Relaxed structures: amorphous Si67La28Al5 oxynitride with 19% N

A learned potential made each cell by melting and quenching, and DFT then relaxed it at 0 K.

A cell of the glass, with its volume free (Al2La10N12O50Si25), relaxed in r2SCAN+rVV10:
99
Lattice="11.2356 0 0 0 11.2356 0 0 0 11.2356" pbc="T T T"
O 7.491 4.124 0.049
Si 8.237 2.708 0.703
O 9.708 3.215 1.107
La 9.074 5.752 1.068
La 5.225 4.691 1.225
N 0.472 6.737 1.232
O 5.027 8.889 1.243
La 11.056 9.167 1.154
N 2.012 10.397 1.291
O 7.751 9.546 1.35
O 7.35 2.147 1.92
O 0.876 1.614 1.998
O 3.512 4.038 2.381
Si 1.913 0.414 2.461
O 8.386 7.29 2.653
O 3.33 1.209 2.789
Si 0.857 6.186 2.799
Si 7.884 8.81 2.778
Si 5.063 9.388 2.77
N 6.896 4.662 2.894
O 5.343 10.943 3.082
O 2.599 6.47 3.236
Si 7.134 3.039 3.292
N 0.926 4.569 3.27
O 6.38 8.656 3.437
Si 2.624 4.644 3.548
O 3.719 8.879 3.496
Si 4.637 1.027 3.731
O 8.906 9.723 3.673
O 11.161 7.129 3.758
O 1.175 11.179 3.841
O 5.771 2.205 3.915
La 11.034 2.419 4.092
O 8.44 2.763 4.228
Si 3.17 7.632 4.394
La 6.918 6.374 4.607
N 3.268 4.55 5.074
O 3.987 0.744 5.225
Si 0.28 7.586 5.332
N 1.876 8.052 5.313
Si 9.141 9.265 5.27
N 4.472 7.089 5.398
O 8.328 7.934 5.502
O 10.758 9.071 5.471
O 1.436 2.524 5.736
La 1.884 10.396 5.933
O 10.053 1.54 6.175
Si 2.606 3.494 6.224
O 8.826 10.522 6.242
O 7.313 4.859 6.261
O 3.953 9.618 6.439
La 7.682 2.378 6.46
Al 3.713 5.725 6.499
O 10.982 6.649 6.509
Si 4.443 1.199 6.758
Si 4.509 8.19 6.765
O 3.905 2.727 6.903
O 5.984 1.018 6.972
Si 9.75 0.29 7.122
O 2.394 4.703 7.373
O 5.963 8.214 7.459
O 5.062 5.221 7.595
Si 6.672 5.012 7.754
O 3.52 7.264 7.793
O 11.082 10.893 7.803
O 3.447 0.49 7.875
O 1.373 8.992 8.166
O 8.779 0.83 8.315
O 8.447 8.525 8.447
N 7.161 3.596 8.47
O 7.293 6.274 8.615
La 10.215 7.173 8.592
Si 6.992 7.905 8.661
Al 2.523 7.997 9.06
Si 0.594 10.132 9.063
Si 2.962 0.924 9.377
La 3.422 4.579 9.445
O 2.455 2.438 9.521
O 1.541 6.724 9.775
N 1.686 11.116 9.852
Si 8.759 0.626 9.954
Si 6.791 3.154 9.991
O 11.02 9.228 10.126
N 6.413 8.382 10.248
O 8.246 10.391 10.299
O 5.233 3.341 10.424
O 10.561 5.52 10.388
N 3.435 8.909 10.371
O 3.9 0.399 10.644
O 10.232 0.816 10.562
N 7.752 1.836 10.563
Si 0.811 5.893 10.995
Si 4.843 8.149 11.012
Si 7.837 9.013 11.01
Si 2.83 10.388 11.032
La 0.537 2.412 11.149
O 1.695 4.551 11.149
O 4.588 6.532 11.079
O 8.997 7.857 11.159

A cell of the glass, with its volume free (Al2La10N12O50Si25), relaxed in r2SCAN+rVV10:
99
Lattice="11.0492 0 0 0 11.0492 0 0 0 11.0492" pbc="T T T"
Si 1.538 3.485 0.258
O 7.011 6.257 0.265
Si 0.949 9.321 0.306
N 6.429 1.723 0.902
O 8.351 8.393 0.939
O 1.679 10.65 0.882
N 9.633 1.817 1.076
O 1.296 2.105 1.109
O 3.862 9.475 1.17
Si 5.461 9.247 1.335
Si 3.351 5.702 1.425
O 3.933 0.952 1.5
N 2.103 4.538 1.527
La 9.077 10.459 1.483
O 0.69 8.356 1.606
Si 6.23 6.254 1.734
O 5.697 7.759 1.84
Si 2.977 10.727 1.835
O 4.876 5.324 1.895
Si 5.472 1.006 2.044
Si 10.999 1.954 2.042
La 7.808 3.37 2.087
O 2.821 6.936 2.347
N 6.11 10.442 2.385
O 10.931 3.445 2.829
Si 1.325 7.439 2.794
Si 1.052 4.595 2.925
O 7.21 5.683 2.857
O 0.355 6.096 2.927
O 10.853 0.756 3.105
O 2.78 10.585 3.389
O 5.477 1.775 3.494
N 8.396 9.832 3.896
Si 6.697 9.886 3.971
O 1.787 4.498 4.346
O 1.462 8.045 4.259
O 5.769 8.597 4.301
O 7.836 2.064 4.411
Si 6.365 1.52 4.879
O 9.241 7.36 4.853
La 6.746 6.657 5.072
La 9.87 0.974 5.244
Si 9.043 8.925 5.179
La 3.456 9.402 5.152
N 6.33 10.909 5.34
La 0.207 6.516 5.732
La 3.481 4.042 5.828
O 5.712 4.805 5.778
O 10.333 9.712 5.785
O 9.659 4.772 5.926
O 5.558 2.238 6.066
O 4.261 7.318 6.124
N 7.836 8.799 6.531
O 0.729 0.866 6.623
O 2.264 5.737 6.885
Si 7.063 10.366 6.884
O 3.326 11.021 6.916
Al 6.108 3.571 7.015
Si 3.033 7.141 7.147
O 1.942 8.365 7.053
N 8.354 0.383 7.346
Si 8.861 4.79 7.298
O 7.858 6.19 7.411
Si 2.09 0.881 7.458
O 7.748 3.67 7.516
O 2.66 2.401 7.729
Si 8.417 7.72 7.77
O 10.029 7.679 7.75
N 4.657 3.976 8.11
La 11.008 9.804 8.127
N 6.039 10.017 8.227
O 9.918 4.907 8.51
O 3.639 7.235 8.68
O 1.774 0.166 8.9
Si 8.206 1.019 8.898
Si 3.654 2.935 8.974
O 6.891 1.903 9.239
La 3.847 10.218 9.265
O 9.533 1.837 9.391
La 5.563 5.727 9.37
N 7.758 8.015 9.359
Si 6.975 9.562 9.555
O 4.457 1.68 9.743
O 0.971 6.133 9.652
Si 10.646 5.35 9.887
Al 2.395 6.998 9.923
O 8.064 10.736 9.977
O 2.641 3.489 10.123
O 1.962 8.659 10.253
Si 5.91 2.327 10.469
O 5.589 3.895 10.627
Si 9.638 2.803 10.734
N 11.025 3.873 10.686
O 9.616 6.37 10.661
O 10.625 9.728 10.655
O 5.889 9.424 10.799
Si 8.309 7.276 10.872
O 8.374 3.774 10.983
O 3.574 6.232 10.959

A cell of the glass, with its volume free (Al2La11N11O51Si24), relaxed in r2SCAN+rVV10:
99
Lattice="11.0749 0 0 0 11.0749 0 0 0 11.0749" pbc="T T T"
O 6.627 0.528 0.246
O 1.169 0.518 0.554
O 4.928 2.976 0.713
Si 2.694 0.125 0.865
La 2.954 5.146 0.993
O 1.219 6.831 1.014
La 6.782 4.995 1.361
Al 11.012 3.458 1.469
O 9.592 7.248 1.575
O 9.773 4.697 1.678
O 4.912 5.764 1.703
O 2.71 9.702 1.693
O 10.466 10.001 1.723
Si 0.075 0.351 1.813
O 5.254 10.078 1.792
N 10.261 1.811 1.901
O 3.17 1.167 2.071
La 5.757 1.352 2.175
O 7.627 2.819 2.326
O 1.363 3.669 2.486
Si 9.491 6.001 2.647
La 0.587 8.295 2.603
Si 4.044 9.531 2.641
Si 8.849 1.87 2.833
O 8.189 0.379 2.933
O 1.081 0.161 3.174
O 7.974 5.938 3.223
O 4.057 8.089 3.348
Si 2.5 0.863 3.545
O 7.211 9.009 3.727
N 10.569 6.375 3.893
O 3.682 10.698 3.985
Si 1.793 3.552 4.07
O 2.901 4.801 4.158
Si 7.657 10.493 4.198
O 9.12 2.376 4.404
N 2.575 2.135 4.544
N 6.269 0.374 4.643
O 5.432 4.028 4.956
Si 3.903 7.954 4.983
N 0.371 3.776 5.077
La 8.369 7.679 5.051
O 2.327 8.338 5.138
Si 10.97 5.489 5.287
Si 4.053 4.771 5.351
N 8.809 10.198 5.376
Si 4.938 10.765 5.402
Si 10.4 2.416 5.512
O 4.847 9.129 5.617
La 6.97 2.589 5.796
N 4.378 6.498 5.764
N 11.068 0.937 5.859
O 0.018 9.055 5.884
Si 10.251 10.545 6.148
O 9.512 5.445 6.161
N 0.969 6.303 6.27
Si 1.173 7.947 6.27
O 3.348 4.07 6.637
N 4.473 0.544 6.743
O 9.494 2.978 6.81
O 6.864 7.351 6.92
La 2.243 1.676 7.036
Si 5.364 6.799 7.139
Si 9.406 4.497 7.499
O 6.843 1.475 7.786
O 7.796 4.441 7.835
O 1.769 8.205 7.778
O 9.973 10.436 7.799
O 5.451 5.404 8.006
Si 5.388 0.765 8.133
O 1.748 10.863 8.126
La 2.287 5.305 8.217
O 4.718 7.842 8.243
O 1.292 3.118 8.583
O 9.488 7.876 8.729
N 10.394 4.83 8.8
Si 1.723 9.474 8.831
Si 6.725 4.96 8.94
Si 9.972 9.399 9.039
O 4.592 1.873 9.063
La 7.176 8.379 9.106
O 5.832 10.558 9.068
Si 0.022 3.443 9.534
O 0.361 9.223 9.741
La 8.183 1.118 9.753
O 6.291 3.675 9.832
Si 4.033 7.978 9.768
O 2.956 9.172 9.807
O 10.062 2.282 9.89
O 3.532 4.068 9.939
O 7.272 6.086 9.957
O 8.781 9.955 9.993
O 3.304 6.607 10.076
Si 4.745 3.068 10.175
La 10.529 6.528 10.674
O 5.28 8.568 10.659
O 3.853 0.218 10.897
Al 5.369 10.4 10.91
O 0.6 4.04 10.987

A cell of the glass, with its volume free (Al2La10N12O50Si25), relaxed in r2SCAN+rVV10:
99
Lattice="11.2828 0 0 0 11.2828 0 0 0 11.2828" pbc="T T T"
O 7.454 0.755 0.016
N 10.785 0.194 0.212
O 6.27 5.349 0.423
O 4.201 6.995 0.451
Si 7.568 4.329 0.584
N 1.897 5.005 0.729
O 1.685 8.282 0.74
Si 3.302 8.315 0.748
Si 8.982 6.835 1
O 10.666 6.996 1.028
O 6.738 9.689 0.985
O 0.382 2.517 1.166
O 3.314 2.589 1.242
O 8.729 5.203 1.417
Si 5.163 6.059 1.372
Si 7.669 1.497 1.461
O 7.122 3.028 1.453
Si 2.915 4.088 1.67
O 3.011 11.146 1.845
Si 10.152 0.164 1.904
O 9.233 1.578 1.885
O 9.006 10.273 2.001
O 4.237 4.952 2.109
La 0.006 4.766 2.254
O 8.442 7.586 2.277
O 3.556 8.642 2.349
Si 7.42 10.203 2.409
O 6.937 0.516 2.549
O 5.705 6.838 2.659
La 1.776 1.583 2.974
Si 3.27 10.109 3.046
N 11.245 0.05 3.116
O 2.083 3.977 3.087
Al 7.15 7.451 3.421
O 1.005 6.539 3.557
N 6.999 9.296 3.785
O 4.601 10.559 3.847
O 2.172 10.158 4.244
La 3.563 6.418 4.306
Al 0.406 10.346 4.556
Si 5.646 9.667 4.764
O 7.634 6.661 4.856
O 11.151 8.666 4.918
O 11.131 2.801 4.982
Si 0.486 7.135 4.95
O 2.299 1.762 5.359
O 4.745 4.848 5.365
N 4.861 8.32 5.477
O 10.586 6.233 5.715
Si 0.773 1.839 5.925
O 1.75 6.992 6.007
La 8.837 8.104 5.959
O 5.876 10.762 5.957
N 0.284 0.195 6.113
La 9.304 3.575 6.278
La 3.619 0.205 6.516
Si 5.637 4.894 6.674
O 7.216 4.481 6.758
O 9.22 10.243 6.835
Si 5.451 8.026 7.043
Si 10.264 0.136 7.214
O 9.257 1.467 7.18
O 5.593 6.413 7.342
O 0.677 2.522 7.439
O 6.923 8.62 7.401
O 5.432 1.555 7.452
La 0.435 6.242 7.841
La 7.212 11.195 7.757
O 5.01 4.142 7.995
O 3.127 2.28 8.181
O 9.39 7.528 8.346
O 4.467 8.478 8.311
O 9.808 4.593 8.38
Si 4.746 2.618 8.457
Si 1.671 2.804 8.713
O 3.44 10.835 8.773
O 10.766 11.173 8.776
La 7.448 5.879 8.966
N 1.569 4.425 9.076
Si 4.434 9.7 9.387
Si 9.199 8.32 9.793
N 5.872 10.46 9.774
Si 9.728 3.922 9.898
O 5.028 2.409 10.007
O 10.244 2.397 10.031
N 8.589 9.988 9.981
O 1.432 1.814 10.068
O 0.957 6.692 10.154
Si 10.278 10.512 10.19
N 8.128 4.079 10.328
N 10.788 8.866 10.317
Si 1.159 5.062 10.56
N 8.411 7.201 10.758
O 10.814 4.722 10.862
O 3.717 9.352 10.859
Si 7.137 10.456 10.861
La 3.749 0.889 11.01
Si 0.062 1.762 11.061
Si 0.378 7.786 11.249

A cell of the glass, with its volume free (AlLa11N12O50Si25), relaxed in r2SCAN+rVV10:
99
Lattice="11.1425 0 0 0 11.1425 0 0 0 11.1425" pbc="T T T"
Si 4.529 1.194 0.061
La 4.223 4.996 0.101
N 8.039 5.095 0.056
O 4.602 2.805 0.201
Si 10.821 10.586 0.18
Si 9.25 3.925 0.315
O 10.741 4.571 0.365
O 1.909 6.037 0.533
O 7.7 0.711 0.842
O 10.364 0.935 0.81
O 6.049 6.734 0.915
O 3.68 8.339 0.892
La 5.761 9.359 1.009
N 0.788 9.739 1.13
Si 0.844 5.158 1.356
O 1.623 3.649 1.516
Si 7.144 5.687 1.463
O 4.611 0.612 1.625
O 1.658 1.11 1.629
Si 8.957 1.325 1.566
O 9.015 3.023 1.652
O 6.169 4.402 1.902
Si 1.477 10.692 2.315
Si 1.71 2.431 2.602
O 3.843 5.042 2.765
N 0.316 5.789 2.768
N 8.117 5.897 2.817
La 3.297 7.432 2.921
O 2.898 10.351 2.998
N 9.182 0.945 3.207
Al 3.917 0.688 3.264
Si 5.28 4.544 3.27
O 5.252 8.551 3.385
O 2.979 2.206 3.515
O 0.299 2.455 3.497
O 6.921 10.46 3.532
O 0.523 10.987 3.652
La 9.615 4.304 3.879
Si 10.692 1.047 4.02
O 10.281 8.016 3.964
O 5.704 3.222 4.12
Si 0.272 6.816 4.095
Si 7.387 6.38 4.249
Si 8.098 0.17 4.263
O 5.774 5.84 4.266
Si 6.349 9.135 4.388
O 1.663 7.477 4.62
N 7.615 8.028 4.623
N 4.804 0.803 4.929
Si 9.199 8.586 5.019
O 9 10.192 5.037
O 10.838 5.784 5.228
Si 5.922 2.038 5.264
N 7.566 1.407 5.351
O 10.279 1.252 5.579
O 7.962 5.601 5.557
O 3.292 9.834 5.84
O 5.859 9.6 5.853
O 9.307 3.545 6.11
Si 4.63 10.69 6.122
Si 8.952 1.991 6.231
O 9.843 8.198 6.488
O 5.669 2.865 6.651
La 5.956 5.082 6.913
La 2.412 8.203 6.964
O 3.652 4.922 7.065
La 10.211 5.708 7.358
La 3.366 2.201 7.5
N 4.686 0.261 7.644
O 1.364 0.938 7.791
O 1.305 5.988 7.791
O 8.701 1.842 7.878
O 10.034 10.755 7.948
Si 9.989 9.042 7.953
O 8.194 9.217 8.136
N 0.645 9.136 8.179
Si 2.689 5.33 8.342
Si 0.508 10.845 8.356
O 10.824 3.552 8.527
O 8.297 4.4 8.56
Si 9.322 3.102 8.717
O 7.341 6.663 8.875
O 9.707 7.675 9.063
O 3.461 9.421 9.072
O 2.581 3.939 9.217
O 3.379 6.499 9.231
Si 4.2 10.88 9.192
Si 8.083 8.072 9.298
O 5.845 4.684 9.384
La 7.813 0.023 9.694
Si 7.319 5.213 9.661
O 0.53 0.048 9.998
N 3.257 1.017 9.96
O 9.132 2.74 10.302
La 1.307 2.277 10.351
N 5.484 11.09 10.372
La 2.018 8.258 10.524
O 7.274 8.752 10.479
O 9.546 9.913 10.687

A cell of the glass, with its volume free (Al2La10N12O50Si25), relaxed in r2SCAN+rVV10:
99
Lattice="11.0908 0 0 0 11.0908 0 0 0 11.0908" pbc="T T T"
O 9.285 6.846 0.007
N 1.08 6.814 0.073
O 4.885 9.427 0.096
O 10.564 1.645 0.199
O 5.677 4.975 0.187
O 8.291 4.341 0.488
O 0.916 10.578 0.843
O 5.99 2.563 0.954
O 5.967 7.316 1.074
Si 2.37 0.176 1.194
La 8.437 2.101 1.192
N 7.461 9.544 1.188
Si 5.887 8.94 1.268
Si 5.296 3.926 1.445
O 3.726 3.909 1.51
La 1.605 4.342 1.567
O 2.108 1.64 1.838
La 8.543 5.976 1.996
La 1.399 8.347 2.087
O 3.047 10.224 2.183
O 10.477 4.975 2.591
O 2.341 6.24 2.828
O 5.901 4.562 2.904
O 10.346 7.919 2.91
O 5.749 9.444 2.853
Si 7.408 10.026 2.896
N 7.808 0.485 3.194
N 9.023 2.818 3.3
Si 1.648 1.653 3.452
O 0.655 0.304 3.569
N 0.815 3.089 3.689
Si 10.321 3.765 3.724
O 8.148 8.878 3.858
O 2.775 8.396 4.053
Si 2.969 6.801 4.238
Si 8.458 1.585 4.303
O 3.635 3.987 4.338
Si 4.981 4.785 4.281
Si 9.654 8.399 4.266
O 2.908 1.339 4.388
O 4.626 6.425 4.415
La 3.937 10.394 4.465
Si 11.064 0.128 5.034
O 10.561 9.613 5.073
O 9.727 0.958 5.177
N 9.883 4.384 5.262
O 5.865 11.073 5.378
O 2.193 6.297 5.534
N 9.81 7.39 5.622
N 7.597 2.208 5.694
La 1.831 4.131 5.745
O 5.807 4.515 5.719
O 1.005 0.374 6.212
Si 9.725 5.807 6.159
Si 6.527 1.055 6.342
Al 8.563 3.598 6.479
Al 10.671 8.639 6.653
O 8.263 5.453 6.894
O 5.275 1.988 6.996
La 5.539 6.93 7.012
O 3.836 8.458 6.956
O 7.068 8.574 6.98
Si 5.284 3.656 7.086
O 1.184 8.833 7.24
O 10.952 5.601 7.264
N 3.831 4.359 7.535
O 7.29 0.183 7.57
O 9.466 9.588 7.772
Si 2.556 8.34 7.921
Si 7.69 9.72 7.879
O 9.507 3.478 8.055
La 2.074 0.809 8.162
N 1.24 3.406 8.169
O 6.481 3.806 8.221
Si 10.915 4.297 8.311
O 2.408 6.875 8.622
Si 2.802 3.815 8.782
O 4.753 10.975 8.931
O 10.657 7.944 9.182
Si 10.385 9.578 9.238
O 2.858 9.268 9.287
N 0.423 10.834 9.286
O 3.403 2.435 9.387
O 5.97 6.707 9.43
La 7.976 5.151 9.517
O 7.464 9.367 9.459
La 5.659 1.847 9.732
O 10.595 5.199 9.681
O 2.545 4.797 10.094
Si 3.986 10.155 10.052
Si 2.398 6.423 10.185
Si 10.704 6.745 10.337
O 7.439 0.607 10.632
N 9.658 10.071 10.708
Si 10.925 0.167 10.849
Si 7.983 10.184 10.793
O 3.171 0.245 10.872
Si 5.3 6.503 10.884
O 3.739 6.92 10.96
